Relaxed structures from a DFT study of an adlayer of NH2 on Ru/Si-terminated CsCl-type RuSi(110)

They can include metastable forms and reference structures, such as a clean host or a free molecule. Learned potentials proposed many of the starting structures, and made any amorphous part.

A slab (H2NRu32Si32), relaxed in rev-vdW-DF2 with the first 32 atoms held:
67
Lattice="10.1525 0 0 -3.3842 9.5719 0 0 0 22.5" pbc="T T F"
Ru 0.846 1.196 6
Si 3.384 1.196 6
Ru 5.922 1.196 6
Si 8.46 1.196 6
Si 0 3.59 6
Ru 2.538 3.59 6
Si 5.076 3.59 6
Ru 7.614 3.59 6
Ru -0.846 5.982 6
Si 1.692 5.982 6
Ru 4.23 5.982 6
Si 6.768 5.982 6
Si -1.692 8.375 6
Ru 0.846 8.375 6
Si 3.384 8.375 6
Ru 5.922 8.375 6
Si 0 0 8.072
Ru 2.538 0 8.072
Si 5.076 0 8.072
Ru 7.614 0 8.072
Ru -0.846 2.393 8.072
Si 1.692 2.393 8.072
Ru 4.23 2.393 8.072
Si 6.768 2.393 8.072
Si -1.692 4.786 8.072
Ru 0.846 4.786 8.072
Si 3.384 4.786 8.072
Ru 5.922 4.786 8.072
Ru -2.538 7.179 8.072
Si 0 7.179 8.072
Ru 2.538 7.179 8.072
Si 5.076 7.179 8.072
Ru 0.849 1.208 10.086
Ru 5.917 1.19 10.082
Ru 2.538 3.586 10.094
Ru 7.61 3.593 10.084
Ru -0.847 5.98 10.104
Ru 4.205 5.991 10.091
Ru 0.864 8.351 10.109
Ru 5.946 8.381 10.055
Si 3.377 1.192 10.181
Si 8.472 1.205 10.162
Si 0.002 3.593 10.18
Si 5.079 3.584 10.173
Si 1.689 5.992 10.213
Si 6.757 5.995 10.194
Si -1.698 8.37 10.179
Si 3.4 8.366 10.192
Ru 7.663 0.013 12.085
Ru -0.853 2.411 12.12
Ru 4.24 2.373 12.125
Ru 0.857 4.768 12.135
Ru 5.887 4.799 12.121
Ru 7.602 7.181 12.15
Ru -0.869 9.562 12.118
Si 5.061 0.018 12.228
Si 3.373 4.751 12.171
Ru 2.545 7.259 12.196
Si 1.673 2.359 12.274
Si 6.762 2.395 12.283
Si 8.438 4.784 12.263
Si 0.006 7.174 12.275
Si 6.754 9.566 12.281
Si 5.108 7.162 12.582
N 3.922 7.121 13.988
H 3.841 6.273 14.556
H 3.853 7.951 14.583

A slab (H2NRu32Si32), relaxed in rev-vdW-DF2 with the first 32 atoms held:
67
Lattice="10.1525 0 0 -3.3842 9.5719 0 0 0 22.5" pbc="T T F"
Ru 0.846 1.196 6
Si 3.384 1.196 6
Ru 5.922 1.196 6
Si 8.46 1.196 6
Si 0 3.59 6
Ru 2.538 3.59 6
Si 5.076 3.59 6
Ru 7.614 3.59 6
Ru -0.846 5.982 6
Si 1.692 5.982 6
Ru 4.23 5.982 6
Si 6.768 5.982 6
Si -1.692 8.375 6
Ru 0.846 8.375 6
Si 3.384 8.375 6
Ru 5.922 8.375 6
Si 0 0 8.072
Ru 2.538 0 8.072
Si 5.076 0 8.072
Ru 7.614 0 8.072
Ru -0.846 2.393 8.072
Si 1.692 2.393 8.072
Ru 4.23 2.393 8.072
Si 6.768 2.393 8.072
Si -1.692 4.786 8.072
Ru 0.846 4.786 8.072
Si 3.384 4.786 8.072
Ru 5.922 4.786 8.072
Ru -2.538 7.179 8.072
Si 0 7.179 8.072
Ru 2.538 7.179 8.072
Si 5.076 7.179 8.072
Ru 0.839 1.205 10.086
Ru 5.929 1.189 10.086
Ru 2.517 3.598 10.111
Ru 7.624 3.586 10.087
Ru -0.83 5.964 10.111
Ru 4.215 6.001 10.111
Ru 0.868 8.368 10.111
Ru 5.913 8.379 10.086
Si 3.384 1.197 10.177
Si 8.46 1.197 10.18
Si -0.011 3.574 10.183
Si 5.098 3.574 10.181
Si 1.692 5.983 10.206
Si 6.768 5.982 10.177
Si -1.714 8.39 10.181
Si 3.395 8.391 10.183
Ru 2.52 0.045 12.122
Ru 4.248 2.348 12.122
Ru -0.84 2.402 12.128
Si 3.499 4.703 12.143
Ru 5.969 4.785 12.123
Ru 7.567 7.18 12.123
Si -0.116 7.262 12.144
Ru 4.224 9.563 12.128
Ru 0.902 4.862 12.232
Ru 2.482 7.104 12.232
Si 6.765 2.395 12.256
Si 1.702 2.452 12.31
Si -1.641 4.815 12.31
Si 5.024 7.15 12.31
Si 1.682 9.513 12.31
Si -3.381 9.57 12.256
N 1.693 5.982 13.944
H 2.367 5.507 14.549
H 1.02 6.458 14.549

A slab (H8N4Ru32Si32), relaxed in rev-vdW-DF2 with the first 32 atoms held:
76
Lattice="10.1525 0 0 -3.3842 9.5719 0 0 0 22.5" pbc="T T F"
Ru 0.846 1.196 6
Si 3.384 1.196 6
Ru 5.922 1.196 6
Si 8.46 1.196 6
Si 0 3.59 6
Ru 2.538 3.59 6
Si 5.076 3.59 6
Ru 7.614 3.59 6
Ru -0.846 5.982 6
Si 1.692 5.982 6
Ru 4.23 5.982 6
Si 6.768 5.982 6
Si -1.692 8.375 6
Ru 0.846 8.375 6
Si 3.384 8.375 6
Ru 5.922 8.375 6
Si 0 0 8.072
Ru 2.538 0 8.072
Si 5.076 0 8.072
Ru 7.614 0 8.072
Ru -0.846 2.393 8.072
Si 1.692 2.393 8.072
Ru 4.23 2.393 8.072
Si 6.768 2.393 8.072
Si -1.692 4.786 8.072
Ru 0.846 4.786 8.072
Si 3.384 4.786 8.072
Ru 5.922 4.786 8.072
Ru -2.538 7.179 8.072
Si 0 7.179 8.072
Ru 2.538 7.179 8.072
Si 5.076 7.179 8.072
Ru 5.943 1.182 10.037
Ru 2.545 3.57 10.033
Ru 0.876 1.175 10.07
Si 0.009 3.571 10.128
Ru 7.583 3.615 10.089
Ru -0.834 5.976 10.078
Ru 4.251 6.01 10.076
Ru 0.847 8.36 10.109
Si 3.391 1.172 10.171
Si 8.433 1.195 10.195
Si 5.064 3.594 10.184
Si 1.728 5.969 10.173
Si 6.761 5.98 10.193
Si -1.701 8.392 10.203
Ru 5.907 8.417 10.156
Si 3.354 8.414 10.261
Ru 4.259 2.345 12.076
Ru -0.853 2.433 12.068
Ru 0.904 4.727 12.072
Ru -2.506 7.143 12.132
Si 5.066 7.145 12.118
Si -0.013 7.16 12.139
Ru 2.498 0.067 12.193
Ru 7.565 0.102 12.228
Si 1.684 2.415 12.238
Si -1.64 4.804 12.162
Ru 5.8 4.778 12.182
Ru 2.476 7.152 12.184
Si 6.783 2.436 12.506
Si -3.361 9.569 12.497
Si 1.684 9.527 12.62
Si 3.352 4.785 12.654
N 6.497 3.527 13.969
N 0.48 9.483 14.024
N 5.662 9.505 13.965
N 3.041 5.908 14.083
H 7.29 3.914 14.49
H 5.64 8.652 14.531
H 3.755 0.738 14.615
H 9.043 0.757 14.572
H 5.728 3.297 14.602
H 3.824 6.266 14.637
H 0.372 8.63 14.579
H 2.224 5.735 14.674

A slab (H8N4Ru32Si32), relaxed in rev-vdW-DF2 with the first 32 atoms held:
76
Lattice="10.1525 0 0 -3.3842 9.5719 0 0 0 22.5" pbc="T T F"
Ru 0.846 1.196 6
Si 3.384 1.196 6
Ru 5.922 1.196 6
Si 8.46 1.196 6
Si 0 3.59 6
Ru 2.538 3.59 6
Si 5.076 3.59 6
Ru 7.614 3.59 6
Ru -0.846 5.982 6
Si 1.692 5.982 6
Ru 4.23 5.982 6
Si 6.768 5.982 6
Si -1.692 8.375 6
Ru 0.846 8.375 6
Si 3.384 8.375 6
Ru 5.922 8.375 6
Si 0 0 8.072
Ru 2.538 0 8.072
Si 5.076 0 8.072
Ru 7.614 0 8.072
Ru -0.846 2.393 8.072
Si 1.692 2.393 8.072
Ru 4.23 2.393 8.072
Si 6.768 2.393 8.072
Si -1.692 4.786 8.072
Ru 0.846 4.786 8.072
Si 3.384 4.786 8.072
Ru 5.922 4.786 8.072
Ru -2.538 7.179 8.072
Si 0 7.179 8.072
Ru 2.538 7.179 8.072
Si 5.076 7.179 8.072
Ru 0.861 1.191 10.041
Ru 7.65 3.593 10.042
Ru 5.941 1.202 10.122
Si 0.01 3.567 10.127
Ru 2.558 3.565 10.07
Ru -0.866 6.036 10.095
Ru 4.181 5.974 10.149
Ru 5.901 8.345 10.068
Ru 0.883 8.387 10.069
Si 3.391 1.219 10.181
Si 8.472 1.179 10.193
Si 5.084 3.581 10.181
Si 1.675 5.994 10.187
Si 6.79 5.996 10.171
Si -1.703 8.4 10.201
Si 3.366 8.378 10.235
Ru 2.585 0.018 12.109
Ru -0.792 2.353 12.094
Ru 0.777 4.752 12.062
Ru 5.992 4.777 12.081
Si 5.108 7.199 12.104
Ru 7.614 0.054 12.185
Ru 4.208 2.5 12.187
Si 8.429 4.691 12.177
Ru 2.419 7.152 12.205
Ru -2.58 7.323 12.192
Si 1.677 9.526 12.165
Si 1.679 2.383 12.283
Si 3.333 4.756 12.406
Si 6.739 2.355 12.527
Si -0.054 7.085 12.483
Si 10.1 0.02 12.695
N 3.102 5.815 13.909
N 5.597 2.359 13.984
N -1.165 7.088 13.956
N 5.535 9.501 14.105
H 3.919 6.118 14.446
H 5.492 1.51 14.547
H 2.342 5.541 14.538
H -1.288 6.23 14.501
H 5.551 3.19 14.577
H -1.15 7.907 14.568
H 5.447 8.638 14.648
H 8.796 0.751 14.699

A slab (H8N4Ru32Si32), relaxed in rev-vdW-DF2 with the first 32 atoms held:
76
Lattice="10.1525 0 0 -3.3842 9.5719 0 0 0 22.5" pbc="T T F"
Ru 0.846 1.196 6
Si 3.384 1.196 6
Ru 5.922 1.196 6
Si 8.46 1.196 6
Si 0 3.59 6
Ru 2.538 3.59 6
Si 5.076 3.59 6
Ru 7.614 3.59 6
Ru -0.846 5.982 6
Si 1.692 5.982 6
Ru 4.23 5.982 6
Si 6.768 5.982 6
Si -1.692 8.375 6
Ru 0.846 8.375 6
Si 3.384 8.375 6
Ru 5.922 8.375 6
Si 0 0 8.072
Ru 2.538 0 8.072
Si 5.076 0 8.072
Ru 7.614 0 8.072
Ru -0.846 2.393 8.072
Si 1.692 2.393 8.072
Ru 4.23 2.393 8.072
Si 6.768 2.393 8.072
Si -1.692 4.786 8.072
Ru 0.846 4.786 8.072
Si 3.384 4.786 8.072
Ru 5.922 4.786 8.072
Ru -2.538 7.179 8.072
Si 0 7.179 8.072
Ru 2.538 7.179 8.072
Si 5.076 7.179 8.072
Ru 5.965 1.184 10.044
Ru 0.89 1.185 10.057
Si 0.014 3.582 10.139
Ru 2.549 3.606 10.06
Ru 7.594 3.613 10.088
Ru -0.853 6.005 10.108
Ru 4.249 5.974 10.112
Ru 0.834 8.384 10.065
Ru 5.91 8.368 10.107
Si 3.398 1.168 10.154
Si 8.452 1.17 10.184
Si 5.09 3.588 10.157
Si 1.689 5.995 10.177
Si 6.76 5.995 10.23
Si -1.703 8.392 10.235
Si 3.359 8.399 10.215
Ru 4.26 2.364 12.032
Ru -0.838 2.388 12.061
Si -1.673 4.76 12.093
Ru 0.855 4.751 12.11
Ru 2.482 7.186 12.138
Ru 2.543 0.065 12.174
Ru 7.586 0.062 12.219
Si 1.652 2.385 12.241
Ru 5.855 4.747 12.18
Si 3.333 4.754 12.245
Si 5.065 7.142 12.174
Ru -2.563 7.246 12.183
Si 6.745 2.356 12.465
Si -0.017 7.077 12.457
Si 10.146 0.006 12.597
Si 1.705 9.554 12.573
N 6.512 3.458 13.937
N -1.141 7.029 13.943
N 5.605 9.526 14.037
N 0.569 9.557 14.028
H 7.327 3.787 14.461
H -1.173 6.167 14.494
H -1.237 7.852 14.542
H 3.876 0.845 14.577
H 8.903 0.788 14.622
H 5.735 3.259 14.573
H 5.535 8.676 14.603
H 0.595 8.746 14.654

A slab (H8N4Ru32Si32), relaxed in rev-vdW-DF2 with the first 32 atoms held:
76
Lattice="10.1525 0 0 -3.3842 9.5719 0 0 0 22.5" pbc="T T F"
Ru 0.846 1.196 6
Si 3.384 1.196 6
Ru 5.922 1.196 6
Si 8.46 1.196 6
Si 0 3.59 6
Ru 2.538 3.59 6
Si 5.076 3.59 6
Ru 7.614 3.59 6
Ru -0.846 5.982 6
Si 1.692 5.982 6
Ru 4.23 5.982 6
Si 6.768 5.982 6
Si -1.692 8.375 6
Ru 0.846 8.375 6
Si 3.384 8.375 6
Ru 5.922 8.375 6
Si 0 0 8.072
Ru 2.538 0 8.072
Si 5.076 0 8.072
Ru 7.614 0 8.072
Ru -0.846 2.393 8.072
Si 1.692 2.393 8.072
Ru 4.23 2.393 8.072
Si 6.768 2.393 8.072
Si -1.692 4.786 8.072
Ru 0.846 4.786 8.072
Si 3.384 4.786 8.072
Ru 5.922 4.786 8.072
Ru -2.538 7.179 8.072
Si 0 7.179 8.072
Ru 2.538 7.179 8.072
Si 5.076 7.179 8.072
Ru 5.948 1.178 10.043
Ru 0.887 1.186 10.074
Ru 2.519 3.632 10.118
Ru 7.593 3.602 10.106
Ru -0.827 5.956 10.102
Ru 4.269 5.981 10.088
Ru 0.811 8.378 10.089
Ru 5.908 8.403 10.126
Si 3.391 1.166 10.156
Si 8.45 1.193 10.184
Si 0.003 3.591 10.166
Si 5.086 3.583 10.166
Si 1.703 5.989 10.176
Si 6.759 5.98 10.185
Si -1.713 8.382 10.201
Si 3.381 8.411 10.185
Ru 4.226 2.35 12.053
Ru -0.829 2.397 12.084
Si 1.631 2.354 12.133
Si -0.027 7.188 12.132
Ru 2.547 7.222 12.087
Ru 7.603 7.154 12.126
Ru 2.52 0.036 12.202
Ru 7.587 0.097 12.217
Si -1.655 4.786 12.159
Ru 5.852 4.75 12.187
Ru 0.845 4.863 12.195
Si 5.047 7.128 12.183
Si 3.412 4.758 12.392
Si 6.718 2.367 12.487
Si 6.786 9.504 12.543
Si 5.114 0.008 12.596
N 2.312 4.702 13.885
N 6.495 3.473 13.958
N 0.532 9.463 14.006
N 5.625 9.523 13.982
H 2.234 3.846 14.442
H 7.305 3.823 14.476
H 2.316 5.525 14.492
H 0.456 8.598 14.548
H 3.811 0.703 14.618
H 8.997 0.786 14.573
H 5.721 3.274 14.595
H 5.531 8.681 14.557

A slab (H12N6Ru32Si32), relaxed in rev-vdW-DF2 with the first 32 atoms held:
82
Lattice="10.1525 0 0 -3.3842 9.5719 0 0 0 22.5" pbc="T T F"
Ru 0.846 1.196 6
Si 3.384 1.196 6
Ru 5.922 1.196 6
Si 8.46 1.196 6
Si 0 3.59 6
Ru 2.538 3.59 6
Si 5.076 3.59 6
Ru 7.614 3.59 6
Ru -0.846 5.982 6
Si 1.692 5.982 6
Ru 4.23 5.982 6
Si 6.768 5.982 6
Si -1.692 8.375 6
Ru 0.846 8.375 6
Si 3.384 8.375 6
Ru 5.922 8.375 6
Si 0 0 8.072
Ru 2.538 0 8.072
Si 5.076 0 8.072
Ru 7.614 0 8.072
Ru -0.846 2.393 8.072
Si 1.692 2.393 8.072
Ru 4.23 2.393 8.072
Si 6.768 2.393 8.072
Si -1.692 4.786 8.072
Ru 0.846 4.786 8.072
Si 3.384 4.786 8.072
Ru 5.922 4.786 8.072
Ru -2.538 7.179 8.072
Si 0 7.179 8.072
Ru 2.538 7.179 8.072
Si 5.076 7.179 8.072
Ru 5.943 1.2 10.041
Ru 2.569 3.595 10
Ru 0.859 1.184 10.052
Si 0.032 3.545 10.134
Ru 7.641 3.593 10.081
Ru -0.838 6.015 10.1
Si 1.728 5.988 10.148
Ru 4.262 6.006 10.079
Ru 0.861 8.377 10.093
Si 3.379 1.185 10.171
Si 8.44 1.194 10.227
Si 5.071 3.582 10.168
Si 6.76 5.976 10.204
Si -1.7 8.389 10.213
Si 3.352 8.412 10.247
Ru 5.915 8.405 10.154
Ru 0.908 4.739 12.02
Ru -0.841 2.436 12.139
Ru 4.221 2.38 12.082
Si 8.443 4.753 12.056
Si 5.083 7.123 12.112
Ru 2.483 0.076 12.157
Ru 7.532 0.091 12.219
Ru 5.827 4.731 12.158
Ru 2.469 7.149 12.173
Ru -2.541 7.188 12.16
Si 0.002 7.135 12.334
Si 1.685 2.41 12.539
Si 6.714 9.489 12.455
Si 6.762 2.397 12.55
Si 3.348 4.768 12.593
Si 1.651 9.512 12.568
N -1.056 6.983 13.874
N 0.61 2.38 14.04
N 6.461 3.505 13.999
N 3.051 5.879 14.044
N 5.607 9.448 13.962
N 0.532 9.559 14.039
H -1.064 6.104 14.398
H 7.258 3.873 14.527
H -1.145 7.787 14.501
H 5.568 8.591 14.52
H 8.898 0.706 14.552
H 3.875 0.86 14.569
H 0.639 1.554 14.647
H 0.539 3.233 14.599
H 5.669 3.32 14.618
H 3.848 6.23 14.583
H 2.248 5.711 14.654
H 0.572 8.76 14.681

A slab (H12N6Ru32Si32), relaxed in rev-vdW-DF2 with the first 32 atoms held:
82
Lattice="10.1525 0 0 -3.3842 9.5719 0 0 0 22.5" pbc="T T F"
Ru 0.846 1.196 6
Si 3.384 1.196 6
Ru 5.922 1.196 6
Si 8.46 1.196 6
Si 0 3.59 6
Ru 2.538 3.59 6
Si 5.076 3.59 6
Ru 7.614 3.59 6
Ru -0.846 5.982 6
Si 1.692 5.982 6
Ru 4.23 5.982 6
Si 6.768 5.982 6
Si -1.692 8.375 6
Ru 0.846 8.375 6
Si 3.384 8.375 6
Ru 5.922 8.375 6
Si 0 0 8.072
Ru 2.538 0 8.072
Si 5.076 0 8.072
Ru 7.614 0 8.072
Ru -0.846 2.393 8.072
Si 1.692 2.393 8.072
Ru 4.23 2.393 8.072
Si 6.768 2.393 8.072
Si -1.692 4.786 8.072
Ru 0.846 4.786 8.072
Si 3.384 4.786 8.072
Ru 5.922 4.786 8.072
Ru -2.538 7.179 8.072
Si 0 7.179 8.072
Ru 2.538 7.179 8.072
Si 5.076 7.179 8.072
Ru 0.886 1.196 10.035
Ru 2.559 3.582 10.045
Ru 5.976 1.249 10.118
Si -0.007 3.546 10.125
Ru 7.659 3.649 10.07
Ru 4.242 5.986 10.066
Ru -0.816 6.071 10.081
Ru 0.905 8.431 10.11
Ru 5.919 8.367 10.056
Si 8.464 1.149 10.167
Si 3.391 1.213 10.202
Si 5.064 3.595 10.198
Si 1.688 5.95 10.156
Si 6.793 5.994 10.18
Si -1.703 8.412 10.21
Si 3.361 8.357 10.213
Ru 2.522 0.066 12.147
Ru 9.284 2.298 12.078
Ru 0.756 4.686 12.061
Ru 5.915 4.836 12.104
Si 5.07 7.148 12.087
Ru 7.571 7.277 12.132
Ru 4.187 2.478 12.15
Ru 2.43 7.047 12.153
Ru 4.205 9.523 12.172
Si 1.629 2.368 12.252
Si 6.714 2.249 12.371
Si 8.43 4.591 12.373
Si -0.048 7.039 12.35
Si 1.663 9.374 12.427
Si 3.347 4.73 12.524
Si 6.717 9.542 12.663
N 5.657 2.312 13.899
N 7.354 4.695 13.883
N -1.098 7.064 13.88
N 0.571 9.492 13.926
N 2.998 5.784 14
N 5.553 9.45 14.094
H 3.866 0.805 14.428
H 5.58 3.183 14.427
H 7.295 5.579 14.391
H -1.157 7.924 14.427
H 5.695 1.501 14.524
H 7.398 3.9 14.527
H -1.045 6.24 14.488
H 2.195 5.551 14.589
H 3.78 6.128 14.562
H 0.6 8.7 14.574
H 8.825 0.709 14.68
H 5.484 8.594 14.651

A slab (H12N6Ru32Si32), relaxed in rev-vdW-DF2 with the first 32 atoms held:
82
Lattice="10.1525 0 0 -3.3842 9.5719 0 0 0 22.5" pbc="T T F"
Ru 0.846 1.196 6
Si 3.384 1.196 6
Ru 5.922 1.196 6
Si 8.46 1.196 6
Si 0 3.59 6
Ru 2.538 3.59 6
Si 5.076 3.59 6
Ru 7.614 3.59 6
Ru -0.846 5.982 6
Si 1.692 5.982 6
Ru 4.23 5.982 6
Si 6.768 5.982 6
Si -1.692 8.375 6
Ru 0.846 8.375 6
Si 3.384 8.375 6
Ru 5.922 8.375 6
Si 0 0 8.072
Ru 2.538 0 8.072
Si 5.076 0 8.072
Ru 7.614 0 8.072
Ru -0.846 2.393 8.072
Si 1.692 2.393 8.072
Ru 4.23 2.393 8.072
Si 6.768 2.393 8.072
Si -1.692 4.786 8.072
Ru 0.846 4.786 8.072
Si 3.384 4.786 8.072
Ru 5.922 4.786 8.072
Ru -2.538 7.179 8.072
Si 0 7.179 8.072
Ru 2.538 7.179 8.072
Si 5.076 7.179 8.072
Ru -0.867 5.931 10.044
Ru 4.255 5.981 10.036
Ru 0.821 8.377 10.035
Ru 5.943 8.428 10.044
Ru 5.937 1.158 10.135
Ru 2.525 3.627 10.134
Si 1.654 5.985 10.14
Si 6.739 5.991 10.141
Si -1.663 8.366 10.141
Si 3.423 8.372 10.14
Ru 0.864 1.246 10.169
Si 3.4 1.196 10.177
Si 8.467 1.194 10.243
Ru 7.598 3.539 10.17
Si -0.006 3.591 10.243
Si 5.062 3.589 10.176
Ru 2.536 7.18 12.003
Ru 7.613 7.178 12.037
Ru 4.23 2.392 12.129
Si -1.664 4.86 12.152
Ru 0.787 4.915 12.165
Ru 5.934 4.853 12.151
Ru 4.291 9.441 12.166
Ru -0.858 9.503 12.151
Si 6.742 9.498 12.151
Si 5.101 0.022 12.296
Si 1.753 2.242 12.336
Ru -0.845 2.392 12.282
Si 6.711 2.544 12.337
Si 3.362 4.761 12.296
Si 5.033 7.147 12.54
Si 0.038 7.207 12.542
N 6.075 0.042 13.879
N 0.689 2.276 13.858
N 7.776 2.509 13.858
N 2.385 4.746 13.878
N 5.397 6.078 14.012
N -0.323 8.281 14.011
H 0.68 1.433 14.441
H 7.863 1.658 14.421
H 0.607 3.129 14.419
H 7.787 3.354 14.439
H 2.345 5.607 14.432
H 2.729 8.755 14.437
H 5.996 0.868 14.485
H 2.462 3.923 14.489
H 4.657 5.673 14.594
H 6.213 6.313 14.581
H -1.142 8.054 14.58
H 0.417 8.687 14.592

A slab (H12N6Ru32Si32), relaxed in rev-vdW-DF2 with the first 32 atoms held:
82
Lattice="10.1525 0 0 -3.3842 9.5719 0 0 0 22.5" pbc="T T F"
Ru 0.846 1.196 6
Si 3.384 1.196 6
Ru 5.922 1.196 6
Si 8.46 1.196 6
Si 0 3.59 6
Ru 2.538 3.59 6
Si 5.076 3.59 6
Ru 7.614 3.59 6
Ru -0.846 5.982 6
Si 1.692 5.982 6
Ru 4.23 5.982 6
Si 6.768 5.982 6
Si -1.692 8.375 6
Ru 0.846 8.375 6
Si 3.384 8.375 6
Ru 5.922 8.375 6
Si 0 0 8.072
Ru 2.538 0 8.072
Si 5.076 0 8.072
Ru 7.614 0 8.072
Ru -0.846 2.393 8.072
Si 1.692 2.393 8.072
Ru 4.23 2.393 8.072
Si 6.768 2.393 8.072
Si -1.692 4.786 8.072
Ru 0.846 4.786 8.072
Si 3.384 4.786 8.072
Ru 5.922 4.786 8.072
Ru -2.538 7.179 8.072
Si 0 7.179 8.072
Ru 2.538 7.179 8.072
Si 5.076 7.179 8.072
Ru 0.876 1.193 10.029
Ru 2.556 3.618 10.016
Ru 5.937 1.233 10.129
Ru 7.651 3.625 10.058
Ru -0.825 6.039 10.069
Ru 4.25 5.995 10.084
Ru 0.889 8.412 10.063
Ru 5.937 8.377 10.091
Si 3.366 1.244 10.189
Si 8.45 1.17 10.169
Si 0.012 3.55 10.154
Si 5.065 3.601 10.194
Si 1.671 5.955 10.186
Si 6.803 5.988 10.191
Si 3.363 8.345 10.203
Si -1.663 8.394 10.212
Ru 2.642 0.026 12.142
Ru 9.312 2.299 12.088
Ru 4.138 2.505 12.134
Ru 0.747 4.696 12.11
Ru 5.941 4.817 12.117
Si 5.057 7.135 12.089
Ru 2.425 7.056 12.181
Ru -2.55 7.282 12.157
Si 1.662 9.421 12.163
Ru 4.164 9.544 12.155
Si 6.644 2.249 12.424
Si 8.428 4.609 12.412
Si 3.278 4.697 12.518
Si -0.063 7.045 12.521
Si 6.617 9.496 12.502
Si 1.581 2.291 12.659
N 5.523 2.237 13.931
N 7.348 4.669 13.925
N 3.046 5.801 13.983
N -1.118 7.14 14.026
N 5.59 9.412 14.038
N 2.044 1.165 14.073
H 5.494 1.376 14.488
H 5.456 3.065 14.528
H 7.276 5.543 14.45
H 3.863 6.124 14.507
H -1.076 8.025 14.539
H 8.846 0.678 14.612
H 2.864 1.448 14.616
H 7.372 3.861 14.554
H 2.253 5.615 14.603
H 5.508 8.553 14.591
H 1.31 0.801 14.693
H -1.108 6.346 14.673

A slab (H16N8Ru32Si32), relaxed in rev-vdW-DF2 with the first 32 atoms held:
88
Lattice="10.1525 0 0 -3.3842 9.5719 0 0 0 22.5" pbc="T T F"
Ru 0.846 1.196 6
Si 3.384 1.196 6
Ru 5.922 1.196 6
Si 8.46 1.196 6
Si 0 3.59 6
Ru 2.538 3.59 6
Si 5.076 3.59 6
Ru 7.614 3.59 6
Ru -0.846 5.982 6
Si 1.692 5.982 6
Ru 4.23 5.982 6
Si 6.768 5.982 6
Si -1.692 8.375 6
Ru 0.846 8.375 6
Si 3.384 8.375 6
Ru 5.922 8.375 6
Si 0 0 8.072
Ru 2.538 0 8.072
Si 5.076 0 8.072
Ru 7.614 0 8.072
Ru -0.846 2.393 8.072
Si 1.692 2.393 8.072
Ru 4.23 2.393 8.072
Si 6.768 2.393 8.072
Si -1.692 4.786 8.072
Ru 0.846 4.786 8.072
Si 3.384 4.786 8.072
Ru 5.922 4.786 8.072
Ru -2.538 7.179 8.072
Si 0 7.179 8.072
Ru 2.538 7.179 8.072
Si 5.076 7.179 8.072
Ru 0.891 1.241 10.063
Ru 5.967 1.241 10.064
Ru 2.583 3.634 10.064
Ru 7.66 3.634 10.064
Ru -0.801 6.027 10.064
Ru 4.275 6.027 10.064
Ru 0.891 8.42 10.063
Ru 5.967 8.419 10.064
Si 3.367 1.173 10.169
Si 8.443 1.173 10.169
Si -0.017 3.566 10.169
Si 5.059 3.566 10.169
Si 1.675 5.959 10.169
Si 6.751 5.959 10.169
Si -1.71 8.352 10.169
Si 3.367 8.352 10.169
Ru 4.166 2.347 12.105
Ru 9.243 2.347 12.105
Ru 0.782 4.741 12.105
Ru 5.858 4.741 12.105
Ru 2.474 7.134 12.105
Ru 7.55 7.134 12.105
Ru -0.91 9.527 12.105
Ru 4.166 9.526 12.105
Si 1.589 2.207 12.415
Si 6.666 2.206 12.414
Si 3.283 4.6 12.415
Si 8.359 4.6 12.414
Si -0.103 6.993 12.416
Si 4.973 6.992 12.415
Si 1.588 9.385 12.416
Si 6.665 9.385 12.415
N 0.531 2.257 13.946
N 5.607 2.257 13.946
N 7.3 4.65 13.945
N 2.223 4.651 13.944
N -1.162 7.044 13.947
N 3.914 7.043 13.947
N 0.53 9.437 13.947
N 5.606 9.436 13.948
H 3.809 0.745 14.455
H 8.882 0.744 14.456
H 0.423 3.137 14.453
H 5.5 3.138 14.453
H 2.115 5.53 14.452
H 7.191 5.53 14.453
H -1.271 7.924 14.454
H 3.806 7.923 14.455
H 0.558 1.454 14.58
H 5.634 1.454 14.58
H 2.25 3.847 14.578
H 7.327 3.846 14.578
H -1.136 6.24 14.581
H 3.941 6.24 14.581
H 0.554 8.633 14.582
H 5.633 8.633 14.582
